Relaxed point defects in La2IrSi3 (C2221)

Each is one defect in a periodic cell, named by the atoms that it adds and removes. Nearby atoms may have rearranged, and its site needn't be the most stable one. Unless it was free, the lattice is the bulk crystal's, which may come from another functional.

One La vacancy (Ir8La15Si24), relaxed in r2SCAN+rVV10:
47
Lattice="3.0117 -7.1524 5.9622 3.0117 -7.1524 -5.9622 6.0234 14.3049 0" pbc="T T T"
Si 3.034 -4.764 -4.5
La 9.028 3.547 -4.464
Si 5.991 2.372 -4.449
Si 4.616 -1.216 -3.053
La 4.588 -7.155 -2.993
La 7.592 -0.014 -2.977
Si 7.569 5.938 -3.03
Si 4.561 1.2 -2.876
Si 7.585 8.361 -2.935
Ir 6.04 -4.745 -1.515
La 3.016 -3.53 -1.489
La 9.048 -3.54 -1.488
Si 5.994 -2.371 -1.454
Ir 2.998 2.426 -1.499
Ir 9.026 2.397 -1.487
La 6.013 3.606 -1.478
Si 9.019 4.768 -1.472
Ir 6.034 9.558 -1.482
Si 4.475 -5.943 -0.066
Si 1.47 1.213 -0.075
La 7.474 -7.155 -0.001
Si 7.502 -1.214 0.019
La 10.481 0.003 -0.002
Si 7.502 1.204 -0.017
Si 4.473 5.95 0.045
La 7.466 7.157 -0.003
Si 4.472 8.363 -0.038
Si 4.478 -8.373 0.054
Si 1.473 -1.201 0.071
Ir 6.039 -9.539 1.511
Si 2.996 -4.764 1.468
La 6.014 -3.611 1.498
Ir 2.999 -2.418 1.489
Ir 9.023 -2.407 1.497
Si 5.988 2.342 1.454
La 3.03 3.529 1.467
La 9.03 3.538 1.507
Ir 6.033 4.721 1.496
Si 4.554 -1.198 2.878
Si 7.582 5.948 2.926
La 4.592 -7.142 2.989
La 7.592 -0.001 2.972
Si 7.56 8.361 3.02
Si 4.609 1.206 3.059
La 3.003 -3.545 4.441
Si 5.984 -2.377 4.454
Si 9.057 4.789 4.495
